Relaxed structures from a DFT study of the etch step (*N)2(*NH)Si(OH) + HF(g) + H2O(g) → (*N)2(*NH)SiF + H2O(g) + H2O(g) (HF replacing OH, with H2O as the proton's relay) on β-Si3N4(0001) with 6.0 NH2 and 6.0 NH per nm²

They can include metastable forms, forms that only their symmetry keeps from distorting, and reference structures, such as a clean host or a free molecule. Many lattices were held, and may come from another functional. Learned potentials proposed many of the starting structures, and made any amorphous part.

A slab (1 F, 47 H, 68 N, 2 O and 45 Si atoms), relaxed in r2SCAN+rVV10 with the first 60 atoms held:
163
Lattice="13.1581 0 0 -6.5791 11.3953 0 0 0 25" pbc="T T F"
H 10.907 0.976 6
H 6.859 1.361 6
H 1.971 1.461 6
H 4.328 4.775 6
H 0.28 5.159 6
H 8.55 5.26 6
H -2.251 8.573 6
H 6.859 8.958 6
H 1.971 9.058 6
H 4.546 1.866 6.36
H -0.657 2.727 6.36
H 9.269 3.005 6.359
H -2.033 5.664 6.36
H 5.922 6.525 6.36
H 2.689 6.803 6.359
H 4.546 9.463 6.36
H -0.657 10.323 6.36
H -3.89 10.602 6.359
N 8.772 0 7.197
Si 10.487 0.212 7.197
Si 7.731 1.379 7.197
Si 1.52 2.207 7.197
N -0.203 2.392 7.197
N 4.609 2.426 7.197
N 8.752 2.779 7.197
N 2.193 3.798 7.197
Si 3.908 4.011 7.197
Si 1.152 5.177 7.197
Si 8.099 6.006 7.197
N -1.97 6.225 7.197
N 6.376 6.191 7.197
N 2.173 6.577 7.197
N -4.386 7.597 7.197
Si -2.672 7.809 7.197
Si 7.731 8.975 7.197
Si 1.52 9.804 7.197
N -0.203 9.989 7.197
N 4.609 10.023 7.197
N -4.406 10.375 7.197
N 4.386 0 8.649
N 10.985 1.02 8.649
N 1.97 1.372 8.649
N 6.783 1.406 8.649
Si 5.059 1.591 8.649
Si -1.152 2.42 8.649
Si 9.251 3.586 8.649
N -2.193 3.799 8.649
N 4.406 4.818 8.649
N 0.203 5.205 8.649
N 8.549 5.171 8.649
Si -1.52 5.389 8.649
Si 5.427 6.218 8.649
Si 2.672 7.384 8.649
N 4.386 7.597 8.649
N -2.173 8.617 8.649
N 1.97 8.969 8.649
N 6.782 9.003 8.649
Si 5.059 9.188 8.649
Si -1.152 10.017 8.649
Si -3.908 11.183 8.649
N 8.775 0.001 10.128
Si 10.497 0.201 10.104
Si 7.74 1.389 10.103
Si 1.509 2.213 10.093
N -0.217 2.388 10.095
N 4.614 2.414 10.1
N 8.761 2.793 10.097
N 2.191 3.802 10.116
Si 3.909 4.002 10.098
Si 1.159 5.192 10.099
Si 8.089 6.006 10.102
N -1.963 6.21 10.095
N 6.363 6.188 10.093
N 2.18 6.593 10.094
N -4.387 7.597 10.129
Si -2.666 7.796 10.102
Si 7.736 8.986 10.102
Si 1.507 9.807 10.1
N -0.219 9.989 10.095
N 4.618 10.009 10.094
N -4.404 10.391 10.095
N 1.979 1.392 11.543
N 4.394 4.812 11.547
Si 5.413 6.204 11.545
N 10.999 0.999 11.56
N 6.797 1.407 11.561
Si 5.076 1.578 11.552
Si -1.153 2.403 11.563
Si 9.255 3.602 11.558
N 0.219 5.223 11.552
N 8.539 5.175 11.555
Si -1.5 5.389 11.558
Si 2.665 7.403 11.554
N -2.174 8.598 11.554
N 1.951 8.975 11.553
N 6.791 9.006 11.555
Si 5.073 9.183 11.556
Si -1.167 9.999 11.554
Si -3.916 11.198 11.556
N -2.194 11.389 11.645
N -2.182 3.797 11.654
N 4.386 7.595 11.65
N -0.134 2.415 12.944
N 4.579 2.46 12.934
N 8.758 2.731 12.941
N 6.425 6.187 12.925
N -2.006 6.262 12.938
N 2.165 6.54 12.941
N -0.16 10.003 12.936
N 4.547 10.034 12.944
N -4.436 10.33 12.924
Si 10.482 0.229 13.03
Si 7.742 1.363 13.015
Si 1.555 2.234 12.988
Si 3.91 4.031 13.015
Si 1.147 5.171 13.014
Si 8.125 6.002 13.021
Si -2.683 7.831 13.026
Si 7.725 8.957 13.019
Si 1.534 9.803 13.018
N 2.209 3.817 13.137
N 8.769 7.594 13.179
N 2.192 11.388 13.166
H 9.525 2.653 13.616
H -0.467 3.109 13.618
H -2.403 5.628 13.631
H 2.911 6.517 13.635
H 4.041 9.406 13.575
H 6.01 6.757 13.654
H -3.78 10.405 13.697
H -0.561 10.582 13.667
H 4.89 1.998 13.781
N 10.911 1.153 14.41
O 1.951 1.422 14.38
N 4.362 4.885 14.446
N 0.16 5.067 14.421
N 8.675 5.189 14.432
N -2.25 8.723 14.438
N 2.106 8.987 14.425
H 5.866 9.395 14.422
N 6.77 1.372 14.469
H 11.895 1.38 14.478
N 6.794 8.99 14.482
H 2.895 1.421 14.568
H 8.459 4.216 14.588
H 5.345 5.019 14.636
H -0.504 5.805 14.608
H 1.789 8.047 14.613
H -1.27 8.834 14.653
H 6.545 2.299 14.816
H 6.814 8.179 15.084
H 7.23 0.87 15.221
H 10.623 0.75 15.298
H 3.853 4.624 15.28
H 0.615 4.741 15.262
H 8.755 5.721 15.286
H -2.786 8.5 15.266
H 2.188 9.54 15.267
H 1.053 0.451 15.594
H -5.921 10.356 15.586
O -5.882 11.149 16.178
H 5.876 11.274 16.685
F 4.941 11.26 16.993

A slab (1 F, 47 H, 68 N, 2 O and 45 Si atoms), relaxed in r2SCAN+rVV10 with the first 60 atoms held:
163
Lattice="13.1581 0 0 -6.5791 11.3953 0 0 0 25" pbc="T T F"
H 10.907 0.976 6
H 6.859 1.361 6
H 1.971 1.461 6
H 4.328 4.775 6
H 0.28 5.159 6
H 8.55 5.26 6
H -2.251 8.573 6
H 6.859 8.958 6
H 1.971 9.058 6
H 4.546 1.866 6.36
H -0.657 2.727 6.36
H 9.269 3.005 6.359
H -2.033 5.664 6.36
H 5.922 6.525 6.36
H 2.689 6.803 6.359
H 4.546 9.463 6.36
H -0.657 10.323 6.36
H -3.89 10.602 6.359
N 8.772 0 7.197
Si 10.487 0.212 7.197
Si 7.731 1.379 7.197
Si 1.52 2.207 7.197
N -0.203 2.392 7.197
N 4.609 2.426 7.197
N 8.752 2.779 7.197
N 2.193 3.798 7.197
Si 3.908 4.011 7.197
Si 1.152 5.177 7.197
Si 8.099 6.006 7.197
N -1.97 6.225 7.197
N 6.376 6.191 7.197
N 2.173 6.577 7.197
N -4.386 7.597 7.197
Si -2.672 7.809 7.197
Si 7.731 8.975 7.197
Si 1.52 9.804 7.197
N -0.203 9.989 7.197
N 4.609 10.023 7.197
N -4.406 10.375 7.197
N 4.386 0 8.649
N 10.985 1.02 8.649
N 1.97 1.372 8.649
N 6.783 1.406 8.649
Si 5.059 1.591 8.649
Si -1.152 2.42 8.649
Si 9.251 3.586 8.649
N -2.193 3.799 8.649
N 4.406 4.818 8.649
N 0.203 5.205 8.649
N 8.549 5.171 8.649
Si -1.52 5.389 8.649
Si 5.427 6.218 8.649
Si 2.672 7.384 8.649
N 4.386 7.597 8.649
N -2.173 8.617 8.649
N 1.97 8.969 8.649
N 6.782 9.003 8.649
Si 5.059 9.188 8.649
Si -1.152 10.017 8.649
Si -3.908 11.183 8.649
Si 10.493 0.194 10.095
Si 7.75 1.377 10.092
Si 1.51 2.195 10.144
N -0.216 2.38 10.081
N 4.625 2.421 10.098
N 8.759 2.788 10.092
N 2.189 3.79 10.123
Si 3.899 4.006 10.097
Si 1.158 5.179 10.104
Si 8.09 6.008 10.1
N -1.957 6.209 10.1
N 6.365 6.195 10.093
N 2.175 6.588 10.088
N -4.381 7.599 10.134
Si -2.658 7.795 10.103
Si 7.74 8.987 10.099
Si 1.501 9.8 10.101
N -0.227 9.996 10.103
N 4.62 10.007 10.093
N -4.4 10.394 10.091
N 2.198 11.384 10.118
N 10.98 0.996 11.548
N 6.821 1.372 11.548
Si 5.112 1.611 11.547
Si -1.158 2.396 11.528
Si 9.252 3.599 11.549
N 4.367 4.841 11.531
Si 5.404 6.209 11.538
Si 5.07 9.177 11.55
Si -3.939 11.217 11.547
N 1.943 1.391 11.628
N -2.19 3.791 11.642
N 0.226 5.205 11.562
N 8.535 5.172 11.553
Si -1.487 5.376 11.56
Si 2.659 7.386 11.551
N 4.378 7.598 11.647
N -2.168 8.601 11.559
N 1.949 8.967 11.552
N 6.787 9.004 11.551
Si -1.171 10.013 11.567
N 4.378 0.027 11.707
N -0.151 2.391 12.881
N 4.754 2.576 12.903
N 8.755 2.724 12.936
N -2.011 6.245 12.941
N 6.418 6.189 12.917
N 2.162 6.512 12.927
N -0.155 10.011 12.945
N 4.56 10.031 12.946
N -4.394 10.277 12.898
Si 10.49 0.221 13.015
Si 7.749 1.349 13.008
Si 3.914 4.053 13.009
Si 1.159 5.127 13.04
Si 8.111 5.989 13.019
Si -2.683 7.813 13.018
Si 7.729 8.937 13.002
Si 1.538 9.792 13.015
Si 1.526 2.202 13.236
N 2.231 3.778 13.175
N 8.766 7.575 13.186
N 2.206 11.377 13.182
H 3.493 0.769 13.573
H 9.517 2.678 13.615
H -0.613 2.893 13.631
H -2.438 5.612 13.617
H 2.886 6.527 13.643
H 4.057 9.401 13.577
H -3.637 10.173 13.575
H 5.945 6.615 13.705
H -0.525 10.634 13.659
H 4.885 2.086 13.776
O 2.821 1.204 14.129
N 10.941 1.116 14.425
N 4.352 4.918 14.448
N 8.652 5.168 14.434
N -2.264 8.735 14.419
N 2.098 8.953 14.42
H 5.947 9.569 14.369
N 6.782 1.321 14.464
N 0.273 5.145 14.498
N 6.843 9.1 14.496
H 11.925 1.291 14.585
H 8.392 4.206 14.585
H -0.557 5.703 14.609
H 1.752 8.014 14.572
H -1.282 8.879 14.61
H 5.327 4.929 14.716
H 2.409 0.529 14.804
H 6.478 2.22 14.817
F 0.988 2.199 14.921
H 0.328 4.348 15.116
H 6.719 8.266 15.056
H 7.247 0.823 15.214
H 3.761 4.687 15.237
H 10.495 0.795 15.275
H 8.69 5.706 15.288
H -2.773 8.496 15.26
H 2.079 9.495 15.274
H -5.413 10.383 15.389
O -4.9 11.114 15.84
H 1.043 0.431 15.998

A slab (1 F, 47 H, 68 N, 2 O and 45 Si atoms), relaxed in r2SCAN+rVV10 with the first 60 atoms held:
163
Lattice="13.1581 0 0 -6.5791 11.3953 0 0 0 25" pbc="T T F"
H 10.907 0.976 6
H 6.859 1.361 6
H 1.971 1.461 6
H 4.328 4.775 6
H 0.28 5.159 6
H 8.55 5.26 6
H -2.251 8.573 6
H 6.859 8.958 6
H 1.971 9.058 6
H 4.546 1.866 6.36
H -0.657 2.727 6.36
H 9.269 3.005 6.359
H -2.033 5.664 6.36
H 5.922 6.525 6.36
H 2.689 6.803 6.359
H 4.546 9.463 6.36
H -0.657 10.323 6.36
H -3.89 10.602 6.359
N 8.772 0 7.197
Si 10.487 0.212 7.197
Si 7.731 1.379 7.197
Si 1.52 2.207 7.197
N -0.203 2.392 7.197
N 4.609 2.426 7.197
N 8.752 2.779 7.197
N 2.193 3.798 7.197
Si 3.908 4.011 7.197
Si 1.152 5.177 7.197
Si 8.099 6.006 7.197
N -1.97 6.225 7.197
N 6.376 6.191 7.197
N 2.173 6.577 7.197
N -4.386 7.597 7.197
Si -2.672 7.809 7.197
Si 7.731 8.975 7.197
Si 1.52 9.804 7.197
N -0.203 9.989 7.197
N 4.609 10.023 7.197
N -4.406 10.375 7.197
N 4.386 0 8.649
N 10.985 1.02 8.649
N 1.97 1.372 8.649
N 6.783 1.406 8.649
Si 5.059 1.591 8.649
Si -1.152 2.42 8.649
Si 9.251 3.586 8.649
N -2.193 3.799 8.649
N 4.406 4.818 8.649
N 0.203 5.205 8.649
N 8.549 5.171 8.649
Si -1.52 5.389 8.649
Si 5.427 6.218 8.649
Si 2.672 7.384 8.649
N 4.386 7.597 8.649
N -2.173 8.617 8.649
N 1.97 8.969 8.649
N 6.782 9.003 8.649
Si 5.059 9.188 8.649
Si -1.152 10.017 8.649
Si -3.908 11.183 8.649
Si 10.494 0.194 10.095
Si 7.75 1.377 10.091
Si 1.509 2.195 10.144
N -0.216 2.38 10.081
N 4.625 2.421 10.097
N 8.759 2.788 10.092
N 2.189 3.79 10.123
Si 3.899 4.006 10.097
Si 1.158 5.179 10.104
Si 8.089 6.008 10.1
N -1.957 6.209 10.1
N 6.364 6.196 10.093
N 2.175 6.588 10.088
N -4.381 7.599 10.134
Si -2.658 7.795 10.103
Si 7.739 8.986 10.099
Si 1.501 9.799 10.101
N -0.227 9.996 10.103
N 4.62 10.007 10.094
N -4.4 10.394 10.091
N 2.198 11.383 10.118
N 10.98 0.996 11.548
N 6.821 1.371 11.547
Si 5.113 1.611 11.546
Si -1.157 2.396 11.529
Si 9.252 3.599 11.549
N 4.365 4.842 11.531
Si 5.404 6.209 11.538
Si -3.938 11.217 11.547
N 1.943 1.39 11.627
N 10.968 3.79 11.642
N 0.226 5.203 11.561
N 8.535 5.172 11.552
Si -1.487 5.375 11.56
Si 2.658 7.384 11.552
N 4.378 7.599 11.65
N -2.168 8.601 11.559
N 1.949 8.966 11.552
N 6.787 9.003 11.551
Si 5.07 9.178 11.551
Si -1.171 10.013 11.568
N 4.379 0.027 11.708
N -0.151 2.389 12.881
N 4.759 2.579 12.901
N 8.753 2.726 12.935
N -2.01 6.245 12.941
N 6.419 6.189 12.917
N 2.16 6.51 12.928
N -0.154 10.01 12.945
N 4.563 10.034 12.948
N -4.394 10.277 12.898
Si 10.49 0.223 13.015
Si 7.749 1.349 13.007
Si 3.914 4.053 13.009
Si 1.158 5.123 13.04
Si 8.112 5.989 13.018
Si -2.683 7.813 13.018
Si 7.73 8.937 13.002
Si 1.54 9.792 13.015
Si 1.527 2.197 13.236
N 2.231 3.775 13.176
N 8.767 7.575 13.184
N 2.206 11.378 13.18
H 3.507 0.775 13.562
H 9.516 2.679 13.612
H -0.613 2.886 13.634
H -2.436 5.612 13.617
H 2.886 6.521 13.643
H 4.061 9.405 13.581
H -3.637 10.174 13.574
H 5.948 6.621 13.703
H -0.525 10.631 13.66
H 4.893 2.09 13.775
O 2.835 1.204 14.122
N 10.928 1.125 14.425
N 4.351 4.918 14.447
N 8.655 5.17 14.434
N -2.265 8.735 14.419
N 2.104 8.955 14.419
H 5.954 9.567 14.384
N 6.784 1.32 14.464
N 0.268 5.132 14.495
N 6.85 9.095 14.5
H 11.91 1.288 14.613
H 8.396 4.207 14.588
H -0.557 5.696 14.616
H 1.76 8.016 14.573
H -1.284 8.876 14.614
H 5.327 4.934 14.711
H 2.434 0.524 14.796
H 6.486 2.22 14.821
F 0.993 2.178 14.92
H 0.334 4.341 15.119
H 6.731 8.26 15.058
H 7.241 0.813 15.212
H 3.764 4.684 15.239
H 10.442 0.837 15.264
H 8.701 5.709 15.286
H -2.779 8.501 15.258
H 2.088 9.498 15.272
H -5.38 10.372 15.394
O -4.857 11.099 15.841
H 1.088 0.415 16.01

A slab (1 F, 47 H, 68 N, 2 O and 45 Si atoms), relaxed in r2SCAN+rVV10 with the first 60 atoms held:
163
Lattice="13.1581 0 0 -6.5791 11.3953 0 0 0 25" pbc="T T F"
H 10.907 0.976 6
H 6.859 1.361 6
H 1.971 1.461 6
H 4.328 4.775 6
H 0.28 5.159 6
H 8.55 5.26 6
H -2.251 8.573 6
H 6.859 8.958 6
H 1.971 9.058 6
H 4.546 1.866 6.36
H -0.657 2.727 6.36
H 9.269 3.005 6.359
H -2.033 5.664 6.36
H 5.922 6.525 6.36
H 2.689 6.803 6.359
H 4.546 9.463 6.36
H -0.657 10.323 6.36
H -3.89 10.602 6.359
N 8.772 0 7.197
Si 10.487 0.212 7.197
Si 7.731 1.379 7.197
Si 1.52 2.207 7.197
N -0.203 2.392 7.197
N 4.609 2.426 7.197
N 8.752 2.779 7.197
N 2.193 3.798 7.197
Si 3.908 4.011 7.197
Si 1.152 5.177 7.197
Si 8.099 6.006 7.197
N -1.97 6.225 7.197
N 6.376 6.191 7.197
N 2.173 6.577 7.197
N -4.386 7.597 7.197
Si -2.672 7.809 7.197
Si 7.731 8.975 7.197
Si 1.52 9.804 7.197
N -0.203 9.989 7.197
N 4.609 10.023 7.197
N -4.406 10.375 7.197
N 4.386 0 8.649
N 10.985 1.02 8.649
N 1.97 1.372 8.649
N 6.783 1.406 8.649
Si 5.059 1.591 8.649
Si -1.152 2.42 8.649
Si 9.251 3.586 8.649
N -2.193 3.799 8.649
N 4.406 4.818 8.649
N 0.203 5.205 8.649
N 8.549 5.171 8.649
Si -1.52 5.389 8.649
Si 5.427 6.218 8.649
Si 2.672 7.384 8.649
N 4.386 7.597 8.649
N -2.173 8.617 8.649
N 1.97 8.969 8.649
N 6.782 9.003 8.649
Si 5.059 9.188 8.649
Si -1.152 10.017 8.649
Si -3.908 11.183 8.649
N 8.773 0 10.123
Si 10.494 0.197 10.102
Si 7.737 1.39 10.108
Si 1.507 2.217 10.086
N -0.218 2.39 10.095
N 4.619 2.415 10.097
N 8.758 2.795 10.093
N 2.192 3.805 10.121
Si 3.914 3.997 10.1
Si 1.16 5.195 10.1
Si 8.086 6.008 10.101
N -1.963 6.213 10.091
N 6.359 6.187 10.096
N 2.182 6.595 10.097
N -4.388 7.598 10.128
Si -2.668 7.798 10.1
Si 7.734 8.986 10.106
Si 1.507 9.807 10.101
N -0.219 9.986 10.096
N 4.621 10.007 10.098
N -4.404 10.391 10.098
N 1.97 1.397 11.536
Si -1.505 5.38 11.547
N 4.386 0.002 11.63
N 10.993 0.995 11.557
N 6.801 1.417 11.564
Si 5.084 1.585 11.558
Si -1.167 2.399 11.556
Si 9.247 3.605 11.552
N -2.189 3.794 11.64
N 4.403 4.797 11.559
N 0.215 5.224 11.553
N 8.538 5.184 11.555
Si 5.41 6.201 11.551
Si 2.664 7.407 11.558
N -2.178 8.603 11.557
N 1.95 8.978 11.556
N 6.798 9.003 11.565
Si 5.079 9.184 11.563
Si -1.17 10.008 11.551
Si -3.911 11.207 11.552
N 4.385 7.595 11.656
N -0.155 2.408 12.942
N 4.537 2.438 12.935
N 8.755 2.744 12.932
N -2.025 6.243 12.924
N 6.423 6.196 12.931
N 2.166 6.538 12.944
N -0.166 10.003 12.936
N 4.558 10.046 12.948
N -4.443 10.364 12.93
Si 10.466 0.23 13.026
Si 7.731 1.384 13.05
Si 1.531 2.255 12.952
Si 3.897 4.014 13.022
Si 1.135 5.179 13.019
Si 8.122 6.009 13.022
Si -2.686 7.815 13.01
Si 7.736 8.981 13.036
Si 1.531 9.814 13.018
N 8.762 0.002 13.158
N 2.188 3.818 13.164
N -4.389 7.606 13.184
H 9.499 2.715 13.63
H -0.496 3.085 13.626
H -2.438 5.609 13.609
H 2.919 6.497 13.631
H 4.087 9.418 13.604
H 4.362 1.808 13.717
H 5.992 6.736 13.672
H -0.588 10.538 13.687
H -3.948 10.646 13.77
F 1.977 1.444 14.272
N 10.889 1.136 14.425
N 4.343 4.896 14.444
N 0.137 5.083 14.421
N 8.671 5.193 14.436
N 2.093 8.993 14.43
N 6.898 1.548 14.537
N -2.159 8.609 14.471
N 6.859 9.068 14.527
H 5.994 9.598 14.496
H 11.863 1.299 14.636
H 6.325 2.383 14.574
H 8.386 4.238 14.603
H 5.335 4.989 14.624
H -0.55 5.805 14.577
H 1.788 8.043 14.586
H -1.158 8.544 14.631
H 6.341 0.801 14.94
H -2.215 10.351 14.878
H 6.745 8.227 15.075
O -2.191 11.297 15.17
H 10.349 0.931 15.255
H 3.867 4.568 15.276
H 0.608 4.814 15.275
H 8.689 5.738 15.287
H -2.654 8.253 15.284
H 2.064 9.544 15.278
H -5.3 10.22 15.741
H 1.515 0.322 15.804
H -2.96 11.33 15.766
O -4.85 10.907 16.281

A slab (1 F, 47 H, 68 N, 2 O and 45 Si atoms), relaxed in r2SCAN+rVV10 with the first 60 atoms held:
163
Lattice="13.1581 0 0 -6.5791 11.3953 0 0 0 25" pbc="T T F"
H 10.907 0.976 6
H 6.859 1.361 6
H 1.971 1.461 6
H 4.328 4.775 6
H 0.28 5.159 6
H 8.55 5.26 6
H -2.251 8.573 6
H 6.859 8.958 6
H 1.971 9.058 6
H 4.546 1.866 6.36
H -0.657 2.727 6.36
H 9.269 3.005 6.359
H -2.033 5.664 6.36
H 5.922 6.525 6.36
H 2.689 6.803 6.359
H 4.546 9.463 6.36
H -0.657 10.323 6.36
H -3.89 10.602 6.359
N 8.772 0 7.197
Si 10.487 0.212 7.197
Si 7.731 1.379 7.197
Si 1.52 2.207 7.197
N -0.203 2.392 7.197
N 4.609 2.426 7.197
N 8.752 2.779 7.197
N 2.193 3.798 7.197
Si 3.908 4.011 7.197
Si 1.152 5.177 7.197
Si 8.099 6.006 7.197
N -1.97 6.225 7.197
N 6.376 6.191 7.197
N 2.173 6.577 7.197
N -4.386 7.597 7.197
Si -2.672 7.809 7.197
Si 7.731 8.975 7.197
Si 1.52 9.804 7.197
N -0.203 9.989 7.197
N 4.609 10.023 7.197
N -4.406 10.375 7.197
N 4.386 0 8.649
N 10.985 1.02 8.649
N 1.97 1.372 8.649
N 6.783 1.406 8.649
Si 5.059 1.591 8.649
Si -1.152 2.42 8.649
Si 9.251 3.586 8.649
N -2.193 3.799 8.649
N 4.406 4.818 8.649
N 0.203 5.205 8.649
N 8.549 5.171 8.649
Si -1.52 5.389 8.649
Si 5.427 6.218 8.649
Si 2.672 7.384 8.649
N 4.386 7.597 8.649
N -2.173 8.617 8.649
N 1.97 8.969 8.649
N 6.782 9.003 8.649
Si 5.059 9.188 8.649
Si -1.152 10.017 8.649
Si -3.908 11.183 8.649
N 8.774 0.001 10.129
Si 10.495 0.201 10.103
Si 7.741 1.391 10.101
Si 1.502 2.21 10.094
N -0.221 2.392 10.095
N 4.618 2.414 10.093
N 8.758 2.795 10.095
N 2.192 3.798 10.128
Si 3.913 4 10.103
Si 1.157 5.188 10.104
Si 8.083 6.006 10.102
N -1.961 6.212 10.094
N 6.358 6.191 10.097
N 2.182 6.589 10.095
N 8.77 7.597 10.13
Si -2.667 7.796 10.1
Si 7.738 8.987 10.102
Si 1.508 9.807 10.101
N -0.217 9.988 10.093
N 4.619 10.01 10.094
N -4.394 10.386 10.097
N 1.947 1.373 11.542
Si 5.081 1.584 11.548
N 10.991 1.002 11.557
N 6.798 1.414 11.554
Si -1.166 2.41 11.559
Si 9.243 3.605 11.558
N 10.963 3.8 11.646
N 4.408 4.799 11.56
N 0.217 5.214 11.556
N 8.527 5.179 11.558
Si -1.502 5.385 11.556
Si 5.413 6.205 11.56
Si 2.668 7.402 11.551
N 4.388 7.6 11.65
N -2.174 8.603 11.553
N 1.957 8.977 11.553
N 6.799 9.034 11.561
Si 5.075 9.188 11.557
Si -1.16 10.002 11.552
Si -3.907 11.203 11.551
N -2.19 11.394 11.645
N -0.16 2.423 12.94
N 4.565 2.452 12.922
N 8.748 2.728 12.938
N 6.419 6.229 12.944
N -2.019 6.251 12.934
N 2.163 6.522 12.924
N -0.157 10.012 12.934
N 4.56 10.052 12.938
Si 10.476 0.231 13.024
Si 7.723 1.363 13.022
Si 1.529 2.222 12.994
Si 3.889 4.016 13.024
Si 1.131 5.161 13.035
Si 8.117 6.017 13.021
Si -2.679 7.82 13.015
Si 7.722 8.973 13.026
Si 1.537 9.805 13.018
N -4.392 10.351 12.975
N 2.189 3.795 13.174
N -4.387 7.612 13.174
N 2.192 11.394 13.182
H 9.505 2.684 13.623
H -0.485 3.11 13.624
H -2.423 5.619 13.626
H 6.097 6.934 13.611
H 4.157 9.415 13.626
H -3.575 10.183 13.574
H -0.497 10.691 13.617
H 4.274 1.817 13.659
H 2.804 6.665 13.696
H 1.926 0.38 14.104
O 2.008 1.342 14.308
N 10.911 1.136 14.424
N 6.722 1.293 14.427
N 0.15 5.088 14.436
N 8.683 5.189 14.423
N -2.251 8.743 14.41
N 6.715 8.899 14.425
N 2.079 8.969 14.434
N 4.415 4.702 14.521
H 5.339 5.121 14.52
H 11.885 1.358 14.577
H 6.115 2.077 14.623
H 8.376 4.236 14.561
H -0.53 5.823 14.572
H 1.643 8.082 14.649
H -1.272 8.953 14.553
H 6.057 9.655 14.558
H 3.765 5.25 15.073
H 10.454 0.858 15.282
H 7.2 0.998 15.269
H 0.664 4.89 15.293
H 8.64 5.719 15.283
H -2.694 8.448 15.271
H 7.213 8.699 15.283
H 2.11 9.551 15.262
H 2.874 2.142 15.67
H 3.968 3.249 15.676
O 3.39 2.718 16.274
H 2.539 3.874 16.596
F 2.067 4.744 16.681

A slab (1 F, 47 H, 68 N, 2 O and 45 Si atoms), relaxed in r2SCAN+rVV10 with the first 60 atoms held:
163
Lattice="13.1581 0 0 -6.5791 11.3953 0 0 0 25" pbc="T T F"
H 10.907 0.976 6
H 6.859 1.361 6
H 1.971 1.461 6
H 4.328 4.775 6
H 0.28 5.159 6
H 8.55 5.26 6
H -2.251 8.573 6
H 6.859 8.958 6
H 1.971 9.058 6
H 4.546 1.866 6.36
H -0.657 2.727 6.36
H 9.269 3.005 6.359
H -2.033 5.664 6.36
H 5.922 6.525 6.36
H 2.689 6.803 6.359
H 4.546 9.463 6.36
H -0.657 10.323 6.36
H -3.89 10.602 6.359
N 8.772 0 7.197
Si 10.487 0.212 7.197
Si 7.731 1.379 7.197
Si 1.52 2.207 7.197
N -0.203 2.392 7.197
N 4.609 2.426 7.197
N 8.752 2.779 7.197
N 2.193 3.798 7.197
Si 3.908 4.011 7.197
Si 1.152 5.177 7.197
Si 8.099 6.006 7.197
N -1.97 6.225 7.197
N 6.376 6.191 7.197
N 2.173 6.577 7.197
N -4.386 7.597 7.197
Si -2.672 7.809 7.197
Si 7.731 8.975 7.197
Si 1.52 9.804 7.197
N -0.203 9.989 7.197
N 4.609 10.023 7.197
N -4.406 10.375 7.197
N 4.386 0 8.649
N 10.985 1.02 8.649
N 1.97 1.372 8.649
N 6.783 1.406 8.649
Si 5.059 1.591 8.649
Si -1.152 2.42 8.649
Si 9.251 3.586 8.649
N -2.193 3.799 8.649
N 4.406 4.818 8.649
N 0.203 5.205 8.649
N 8.549 5.171 8.649
Si -1.52 5.389 8.649
Si 5.427 6.218 8.649
Si 2.672 7.384 8.649
N 4.386 7.597 8.649
N -2.173 8.617 8.649
N 1.97 8.969 8.649
N 6.782 9.003 8.649
Si 5.059 9.188 8.649
Si -1.152 10.017 8.649
Si -3.908 11.183 8.649
Si 10.492 0.199 10.101
Si 7.739 1.387 10.107
Si 1.502 2.21 10.09
N -0.22 2.391 10.092
N 4.618 2.412 10.099
N 8.756 2.795 10.091
N 2.192 3.797 10.13
Si 3.914 3.999 10.104
Si 1.161 5.191 10.102
Si 8.082 6.007 10.1
N -1.958 6.216 10.094
N 6.357 6.191 10.096
N 2.182 6.592 10.096
N 8.769 7.599 10.129
Si -2.669 7.797 10.098
Si 7.736 8.988 10.103
Si 1.51 9.804 10.103
N -0.218 9.984 10.096
N 4.62 10.01 10.094
N -4.392 10.385 10.097
N 2.194 11.393 10.121
N 1.945 1.369 11.539
Si -1.173 2.404 11.55
Si 9.246 3.609 11.547
Si -1.498 5.378 11.548
Si -3.898 11.204 11.545
N 10.987 1 11.552
N 6.806 1.411 11.564
Si 5.093 1.588 11.559
N -2.193 3.799 11.631
N 4.397 4.805 11.56
N 0.22 5.218 11.557
N 8.534 5.185 11.554
Si 5.409 6.207 11.558
Si 2.666 7.401 11.561
N 4.386 7.602 11.648
N -2.18 8.606 11.557
N 1.948 8.973 11.558
N 6.799 9.041 11.564
Si 5.072 9.192 11.561
Si -1.157 10.004 11.555
N -2.186 11.394 11.648
N -0.164 2.422 12.927
N 4.56 2.457 12.923
N 8.757 2.747 12.925
N -2.018 6.236 12.931
N 6.419 6.228 12.935
N 2.176 6.518 12.941
N -0.163 9.998 12.944
N 4.561 10.059 12.94
Si 10.465 0.235 13.024
Si 1.521 2.229 12.974
Si 3.9 4.023 13.032
Si 1.143 5.16 13.028
Si 8.112 6.012 13.018
Si -2.683 7.799 13
Si 7.718 8.97 13.03
Si 1.538 9.811 13.024
N -4.386 10.354 12.98
Si 7.736 1.387 13.051
N 8.762 0.002 13.155
N 2.191 3.787 13.188
N -4.387 7.612 13.175
H 9.498 2.722 13.627
H -0.509 3.084 13.623
H -2.437 5.603 13.614
H 2.924 6.479 13.635
H 6.074 6.895 13.626
H 4.14 9.429 13.626
H -3.562 10.179 13.562
H -0.574 10.534 13.705
H 4.495 1.888 13.759
H 1.89 0.33 14.025
O 1.925 1.293 14.293
N 10.888 1.141 14.423
N 4.339 4.904 14.445
N 0.146 5.074 14.43
N 8.679 5.194 14.427
N -2.204 8.648 14.449
N 6.72 8.908 14.429
N 2.097 8.989 14.432
N 6.917 1.526 14.537
H 11.859 1.314 14.638
H 8.383 4.236 14.569
H 5.319 5.129 14.55
H -0.523 5.812 14.595
H 1.799 8.035 14.579
H -1.196 8.691 14.57
H 6.037 9.642 14.554
H 6.33 2.339 14.672
H 6.521 0.737 15.038
H 10.34 0.946 15.251
H 2.874 1.697 15.283
H 3.975 4.483 15.293
H 0.625 4.802 15.278
H 8.603 5.727 15.284
H -2.615 8.206 15.266
H 7.205 8.703 15.293
H 2.044 9.532 15.284
H -2.045 10.361 15.388
F 3.596 1.967 15.913
O -1.5 11.011 15.865
H 4.518 0.394 16.018
